Relaxed surfaces of GaAuS2 (Ibam)

Miller indices refer to the conventional cell with roughly a = 6.3 Å, b = 9.5 Å, c = 6.0 Å. A slab's termination, or an adsorbate's site, needn't be the most stable one. Unless it was free, the lattice is the bulk crystal's, which may come from another functional.

A (010) slab (10 Au, 10 Ga and 20 S atoms), relaxed in r2SCAN+rVV10 with the first 12 atoms held:
40
Lattice="6.0429 0 0 0 6.4187 0 0 0 33.6949" pbc="T T F"
S 3.021 1.982 13.795
S 0 4.437 13.795
S 0 1.227 15.636
S 3.021 5.191 15.636
Ga 1.511 0 16.847
Ga 4.532 0 16.847
Au 0 3.209 16.847
Au 3.021 3.209 16.847
S 3.021 1.227 18.058
S 0 5.191 18.058
S 0 1.982 19.9
S 3.021 4.437 19.9
S 0 1.226 6.907
S 3.021 5.192 6.907
Ga 1.511 0 8.138
Ga 4.532 0 8.138
Au 0 3.198 8.144
Au 3.021 3.22 8.144
S 3.021 1.239 9.363
S 0 5.179 9.363
S 0 1.979 11.332
S 3.021 4.44 11.332
Au 3.021 0.008 12.551
Ga 1.511 3.209 12.561
Ga 4.532 3.209 12.561
Au 0 6.411 12.551
Au 0 0.008 21.144
Ga 1.511 3.209 21.134
Ga 4.532 3.209 21.134
Au 3.021 6.411 21.144
S 3.021 1.979 22.363
S 0 4.44 22.363
S 0 1.239 24.332
S 3.021 5.179 24.332
Ga 1.511 0 25.557
Ga 4.532 0 25.557
Au 0 3.22 25.551
Au 3.021 3.198 25.551
S 3.021 1.226 26.788
S 0 5.192 26.788
